Relaxed structures: RbAuSeTe2

In RbAuSeTe2, every Au atom was replaced by Cu or Ag. Each began in the structure of RbAuSeTe2, and the atoms and the lattice relaxed within its symmetry.

RbAuSeTe2 (C2/c), relaxed in PBEsol:
{"group": "C2/c", "cell": {"a": 6.729, "b": 12.415, "c": 8.189, "beta": 104.69}, "sites": [["Au", "4e", 0, 0.4535, 0.25], ["Rb", "4e", 0, 0.1791, 0.25], ["Se", "4e", 0, 0.2037, 0.75], ["Te", "8f", 0.2402, 0.4284, 0.0485]]}

RbAuSeTe2 (C2/c), relaxed in r2SCANh:
{"group": "C2/c", "cell": {"a": 6.908, "b": 12.729, "c": 8.363, "beta": 102.35}, "sites": [["Au", "4e", 0, 0.4535, 0.25], ["Rb", "4e", 0, 0.1834, 0.25], ["Se", "4e", 0, 0.1872, 0.75], ["Te", "8f", 0.249, 0.435, 0.059]]}

RbAuSeTe2 (C2/c), relaxed in HSE06:
{"group": "C2/c", "cell": {"a": 6.909, "b": 12.923, "c": 8.493, "beta": 102.44}, "sites": [["Au", "4e", 0, 0.4534, 0.25], ["Rb", "4e", 0, 0.1816, 0.25], ["Se", "4e", 0, 0.1831, 0.75], ["Te", "8f", 0.2496, 0.4363, 0.0621]]}

RbCuSeTe2 (C2/c), unstable to distortion according to a learned potential, relaxed in PBEsol:
{"group": "C2/c", "cell": {"a": 7.261, "b": 10.603, "c": 7.731, "beta": 102.13}, "sites": [["Cu", "4e", 0, 0.4216, 0.25], ["Rb", "4e", 0, 0.2125, 0.75], ["Se", "4e", 0, 0.1888, 0.25], ["Te", "8f", 0.2124, 0.4588, 0.5589]]}

RbAgSeTe2 (C2/c), relaxed in PBEsol:
{"group": "C2/c", "cell": {"a": 6.994, "b": 10.897, "c": 8.481, "beta": 101.94}, "sites": [["Ag", "4e", 0, 0.4384, 0.25], ["Rb", "4e", 0, 0.2178, 0.75], ["Se", "4e", 0, 0.1849, 0.25], ["Te", "8f", 0.2356, 0.4558, 0.5575]]}

RbCuSeTe2 (C2/c), held on the lattice of RbAuSeTe2, relaxed in r2SCAN:
{"group": "C2/c", "cell": {"a": 6.917, "b": 12.739, "c": 8.317, "beta": 102.67}, "sites": [["Cu", "4e", 0, 0.4892, 0.25], ["Rb", "4e", 0, 0.2019, 0.25], ["Se", "4e", 0, 0.1692, 0.75], ["Te", "8f", 0.2315, 0.4548, 0.0613]]}

RbCuSeTe2 (C2/c), held on the lattice of RbAuSeTe2, relaxed in PBEsol:
{"group": "C2/c", "cell": {"a": 6.731, "b": 12.413, "c": 8.188, "beta": 104.69}, "sites": [["Cu", "4e", 0, 0.4999, 0.75], ["Rb", "4e", 0, 0.2076, 0.25], ["Se", "4e", 0, 0.1818, 0.75], ["Te", "8f", 0.232, 0.4558, 0.0601]]}

RbCuSeTe2 (C2/c), held on the lattice of RbAuSeTe2, relaxed in HSE06:
{"group": "C2/c", "cell": {"a": 6.912, "b": 12.936, "c": 8.493, "beta": 102.52}, "sites": [["Cu", "4e", 0, 0.4787, 0.25], ["Rb", "4e", 0, 0.193, 0.25], ["Se", "4e", 0, 0.1666, 0.75], ["Te", "8f", 0.2364, 0.451, 0.0674]]}
